Relaxed structures: InAs/In0.8125Al0.125Ga0.0625As on GaSb(001)

Each layer is strained to the substrate's lattice, and an alloy is one quasirandom cell.

Bulk In0.8125Al0.125Ga0.0625As, strained in its (001) plane (2 Al, 16 As, 1 Ga and 13 In atoms), relaxed in r2SCAN+rVV10:
32
Lattice="8.6394 0 0 0 8.6394 0 0 0 11.7708" pbc="T T T"
Al 4.358 4.354 0.736
In 8.603 4.355 0.739
In 4.358 8.606 0.733
In 8.598 8.601 0.736
As 2.262 4.336 2.088
As 6.378 4.422 2.207
As 2.158 8.634 2.177
As 6.477 8.541 2.297
In 2.178 2.185 3.649
In 2.175 6.462 3.646
Al 6.461 6.463 3.648
In 6.464 2.182 3.654
As 8.537 6.468 5.028
As 8.63 2.167 5.149
As 4.421 6.481 5.056
As 4.33 2.159 5.179
In 4.358 4.36 6.62
In 8.601 4.358 6.614
In 4.356 8.598 6.628
In 8.599 8.597 6.621
As 2.159 4.33 8.063
As 2.167 8.631 8.094
As 6.48 4.418 8.18
As 6.467 8.534 8.21
In 2.185 2.178 9.592
In 6.461 2.173 9.596
In 2.18 6.463 9.587
Ga 6.459 6.457 9.598
As 4.416 6.38 11.041
As 8.541 6.477 10.951
As 8.634 2.158 11.064
As 4.334 2.262 11.152

A superlattice of the two layers (4 Al, 48 As, 1 Ga and 43 In atoms), relaxed in r2SCAN:
96
Lattice="8.6394 0 0 0 8.6394 0 0 0 35.8496" pbc="T T T"
In 8.623 8.618 0.709
In 4.337 4.342 0.772
In 8.623 4.341 0.754
In 4.337 8.618 0.762
As 2.147 8.619 2.239
As 6.494 0 2.277
As 2.155 4.342 2.257
As 6.485 4.321 2.297
In 2.156 2.157 3.752
In 6.485 2.156 3.797
In 2.156 6.485 3.793
In 6.485 6.485 3.801
As 0.013 2.16 5.3
As 4.309 2.159 5.292
As 0.003 6.481 5.316
As 4.318 6.482 5.308
In 0.005 0.004 6.823
In 4.317 0.004 6.821
In 0.005 4.317 6.825
In 4.317 4.317 6.822
As 2.161 0.001 8.341
As 6.481 0.002 8.335
As 2.16 4.32 8.347
As 6.482 4.319 8.341
In 2.157 2.156 9.859
In 6.484 2.156 9.858
In 2.157 6.484 9.861
In 6.484 6.484 9.86
As 0.001 2.147 11.384
As 4.32 2.155 11.365
As 0.002 6.493 11.39
As 4.319 6.485 11.372
In 0.004 0.004 12.935
In 4.317 0.005 12.892
In 0.004 4.316 12.884
In 4.317 4.316 12.874
As 2.183 0.013 14.447
As 6.458 0.004 14.432
As 2.165 4.306 14.397
As 6.476 4.317 14.381
In 6.453 2.183 15.927
In 2.188 6.458 15.918
In 6.452 6.458 15.916
In 2.188 2.182 15.969
As 8.62 2.161 17.424
As 0 6.478 17.38
As 4.343 2.268 17.525
As 4.32 6.372 17.484
Al 4.337 4.339 18.917
In 8.617 4.338 18.908
In 4.34 8.623 18.905
In 8.614 8.621 18.905
As 2.257 4.311 20.286
As 2.157 0.014 20.371
As 6.378 4.421 20.365
As 6.477 8.539 20.452
In 6.464 2.179 21.822
In 2.173 6.462 21.815
Al 6.46 6.462 21.814
In 2.177 2.183 21.863
As 4.421 6.48 23.23
As 8.533 6.466 23.203
As 8.618 2.165 23.339
As 4.342 2.158 23.369
In 4.36 4.363 24.805
In 8.597 4.36 24.798
In 4.357 8.593 24.813
In 8.594 8.592 24.806
As 2.158 4.329 26.25
As 2.165 8.631 26.279
As 6.479 4.418 26.371
As 6.466 8.534 26.4
In 2.183 2.177 27.785
In 6.462 2.172 27.791
In 2.179 6.464 27.776
Ga 6.459 6.457 27.787
As 8.539 6.478 29.144
As 4.418 6.381 29.231
As 8.633 2.156 29.266
As 4.334 2.259 29.349
Al 4.361 4.358 30.699
In 8.599 4.358 30.706
In 4.361 8.602 30.705
In 8.592 8.595 30.711
As 2.265 4.349 32.045
As 2.159 8.621 32.145
As 6.374 4.425 32.181
As 6.474 8.539 32.283
In 2.183 2.191 33.585
In 6.459 2.188 33.636
In 2.181 6.457 33.632
Al 6.457 6.458 33.637
As 8.538 6.455 35.014
As 0.014 2.182 35.093
As 4.307 2.165 35.143
As 4.422 6.475 35.064
